Relaxed structures from a DFT study of the reaction Ru(cymene)(tmm)* → Ru(cyclo[C(CH(CH3)2)CHCHC(CH2)CHCH])(tmm)* + H* on Ru(0001) precovered with 5.0 H per nm²

They can include metastable forms and reference structures, such as a clean host or a free molecule. Learned potentials proposed many of the starting structures, and made any amorphous part.

A slab (H8Ru100), relaxed in rev-vdW-DF2 with the first 50 atoms held:
108
Lattice="13.5531 0 0 -6.7765 11.7373 0 0 0 25" pbc="T T F"
Ru 0 1.565 6
Ru 2.711 1.565 6
Ru 5.421 1.565 6
Ru 8.132 1.565 6
Ru 10.842 1.565 6
Ru -1.355 3.912 6
Ru 1.355 3.912 6
Ru 4.066 3.912 6
Ru 6.777 3.912 6
Ru 9.487 3.912 6
Ru -2.711 6.26 6
Ru 0 6.26 6
Ru 2.711 6.26 6
Ru 5.421 6.26 6
Ru 8.132 6.26 6
Ru -4.066 8.607 6
Ru -1.355 8.607 6
Ru 1.355 8.607 6
Ru 4.066 8.607 6
Ru 6.776 8.607 6
Ru -5.421 10.955 6
Ru -2.711 10.955 6
Ru 0 10.955 6
Ru 2.711 10.955 6
Ru 5.421 10.955 6
Ru 1.355 0.782 8.138
Ru 4.066 0.782 8.138
Ru 6.777 0.782 8.138
Ru 9.487 0.782 8.138
Ru 12.198 0.782 8.138
Ru 0 3.13 8.138
Ru 2.711 3.13 8.138
Ru 5.421 3.13 8.138
Ru 8.132 3.13 8.138
Ru 10.843 3.13 8.138
Ru -1.355 5.477 8.138
Ru 1.355 5.477 8.138
Ru 4.066 5.477 8.138
Ru 6.777 5.477 8.138
Ru 9.487 5.477 8.138
Ru -2.711 7.825 8.138
Ru 0 7.825 8.138
Ru 2.711 7.825 8.138
Ru 5.421 7.825 8.138
Ru 8.132 7.825 8.138
Ru -4.066 10.172 8.138
Ru -1.355 10.172 8.138
Ru 1.355 10.172 8.138
Ru 4.066 10.172 8.138
Ru 6.777 10.172 8.138
Ru 0.001 1.562 10.256
Ru 2.716 1.567 10.267
Ru 5.422 1.572 10.256
Ru 8.127 1.564 10.27
Ru 10.84 1.569 10.265
Ru -1.355 3.906 10.271
Ru 1.355 3.911 10.275
Ru 4.068 3.907 10.266
Ru 6.775 3.911 10.272
Ru 9.489 3.912 10.271
Ru -2.71 6.262 10.266
Ru 0.005 6.26 10.276
Ru 2.716 6.263 10.271
Ru 5.422 6.259 10.276
Ru 8.132 6.261 10.268
Ru -4.071 8.604 10.259
Ru -1.353 8.605 10.269
Ru 1.355 8.606 10.251
Ru 4.062 8.601 10.272
Ru 6.781 8.605 10.257
Ru -5.42 10.954 10.278
Ru -2.711 10.955 10.267
Ru 0.002 10.956 10.276
Ru 2.711 10.953 10.278
Ru 5.422 10.954 10.282
Ru 4.085 0.78 12.344
Ru 6.758 0.79 12.349
Ru 2.718 3.138 12.334
Ru 5.423 3.134 12.332
Ru 8.134 3.141 12.332
Ru 10.828 3.141 12.337
Ru 6.795 5.472 12.332
Ru 9.48 5.455 12.33
Ru 0.008 7.845 12.349
Ru -1.341 10.175 12.334
Ru 1.364 0.797 12.369
Ru 9.486 0.798 12.372
Ru 12.197 0.797 12.371
Ru 0.002 3.123 12.351
Ru -1.366 5.469 12.369
Ru 1.379 5.465 12.354
Ru 4.072 5.455 12.352
Ru -2.705 7.827 12.371
Ru 2.692 7.837 12.353
Ru 5.438 7.837 12.35
Ru 8.115 7.811 12.356
Ru 1.343 10.149 12.354
Ru 4.07 10.147 12.358
Ru 6.761 10.149 12.353
Ru -4.048 10.165 12.375
H 0.003 0.031 13.416
H 2.734 0.017 13.428
H 8.111 0.015 13.411
H 10.84 0.028 13.42
H -0.002 4.67 13.422
H -1.372 7.044 13.43
H 4.067 7.041 13.405
H -4.078 8.59 13.44
